Relaxed crystal structures

LuZrSb (I4/mmm), relaxed in r2SCAN+rVV10:
{"group": "I4/mmm", "cell": {"a": 4.22, "c": 16.216}, "sites": [["Zr", "4c", 0, 0.5, 0], ["Lu", "4e", 0, 0, 0.3247], ["Sb", "4e", 0, 0, 0.1367]]}

LuZrTe (P4/nmm), relaxed in r2SCAN+rVV10:
{"group": "P4/nmm", "origin": 2, "cell": {"a": 4.148, "c": 8.251}, "sites": [["Zr", "2a", 0.75, 0.25, 0], ["Lu", "2c", 0.25, 0.25, 0.3669], ["Te", "2c", 0.25, 0.25, 0.7359]]}

LuPtTe (P4/nmm), relaxed in r2SCAN+rVV10:
{"group": "P4/nmm", "origin": 2, "cell": {"a": 3.954, "c": 8.837}, "sites": [["Pt", "2a", 0.75, 0.25, 0], ["Lu", "2c", 0.25, 0.25, 0.237], ["Te", "2c", 0.25, 0.25, 0.638]]}

LuPtTe (P4/nmm), relaxed in r2SCAN:
{"group": "P4/nmm", "origin": 2, "cell": {"a": 3.959, "c": 9.035}, "sites": [["Pt", "2a", 0.75, 0.25, 0], ["Lu", "2c", 0.25, 0.25, 0.2336], ["Te", "2c", 0.25, 0.25, 0.6407]]}

CaLuPt (Cmcm), relaxed in r2SCAN+rVV10:
{"group": "Cmcm", "cell": {"a": 3.697, "b": 20.991, "c": 4.252}, "sites": [["Pt", "4c", 0, 0.0469, 0.25], ["Lu", "4c", 0, 0.435, 0.25], ["Ca", "4c", 0, 0.1847, 0.25]]}

LuAcSi (I4/mmm), relaxed in r2SCAN+rVV10:
{"group": "I4/mmm", "cell": {"a": 4.517, "c": 16.939}, "sites": [["Lu", "4c", 0, 0.5, 0], ["Ac", "4e", 0, 0, 0.3227], ["Si", "4e", 0, 0, 0.1158]]}

LaLuSi (I4/mmm), relaxed in r2SCAN+rVV10:
{"group": "I4/mmm", "cell": {"a": 4.429, "c": 16.415}, "sites": [["Lu", "4c", 0, 0.5, 0], ["La", "4e", 0, 0, 0.3206], ["Si", "4e", 0, 0, 0.1213]]}

LaLuAs (I4/mmm), relaxed in r2SCAN+rVV10:
{"group": "I4/mmm", "cell": {"a": 4.401, "c": 16.212}, "sites": [["Lu", "4c", 0, 0.5, 0], ["La", "4e", 0, 0, 0.3214], ["As", "4e", 0, 0, 0.1224]]}

LuAcPt (I4/mmm), relaxed in r2SCAN:
{"group": "I4/mmm", "cell": {"a": 4.744, "c": 14.897}, "sites": [["Lu", "4c", 0, 0.5, 0], ["Ac", "4e", 0, 0, 0.316], ["Pt", "4e", 0, 0, 0.115]]}

LuAcIr (I4/mmm), relaxed in r2SCAN:
{"group": "I4/mmm", "cell": {"a": 4.589, "c": 15.214}, "sites": [["Lu", "4c", 0, 0.5, 0], ["Ac", "4e", 0, 0, 0.319], ["Ir", "4e", 0, 0, 0.1186]]}

CaLuPt (I4/mmm), relaxed in r2SCAN:
{"group": "I4/mmm", "cell": {"a": 4.526, "c": 15.114}, "sites": [["Lu", "4c", 0, 0.5, 0], ["Ca", "4e", 0, 0, 0.3154], ["Pt", "4e", 0, 0, 0.1149]]}

LaLuGe (P4/nmm), relaxed in r2SCAN+rVV10:
{"group": "P4/nmm", "origin": 2, "cell": {"a": 4.47, "c": 8.128}, "sites": [["Lu", "2a", 0.75, 0.25, 0], ["La", "2c", 0.25, 0.25, 0.3609], ["Ge", "2c", 0.25, 0.25, 0.7618]]}

LuAcPt (P4/nmm), relaxed in r2SCAN+rVV10:
{"group": "P4/nmm", "origin": 2, "cell": {"a": 4.807, "c": 7.181}, "sites": [["Lu", "2a", 0.75, 0.25, 0], ["Ac", "2c", 0.25, 0.25, 0.3785], ["Pt", "2c", 0.25, 0.25, 0.7944]]}

BaLuPt (P4/nmm), relaxed in r2SCAN:
{"group": "P4/nmm", "origin": 2, "cell": {"a": 4.871, "c": 7.625}, "sites": [["Lu", "2a", 0.75, 0.25, 0], ["Ba", "2c", 0.25, 0.25, 0.3764], ["Pt", "2c", 0.25, 0.25, 0.8158]]}

BaLuPt (P4/nmm), relaxed in r2SCAN+rVV10:
{"group": "P4/nmm", "origin": 2, "cell": {"a": 4.845, "c": 7.533}, "sites": [["Lu", "2a", 0.75, 0.25, 0], ["Ba", "2c", 0.25, 0.25, 0.3778], ["Pt", "2c", 0.25, 0.25, 0.8139]]}
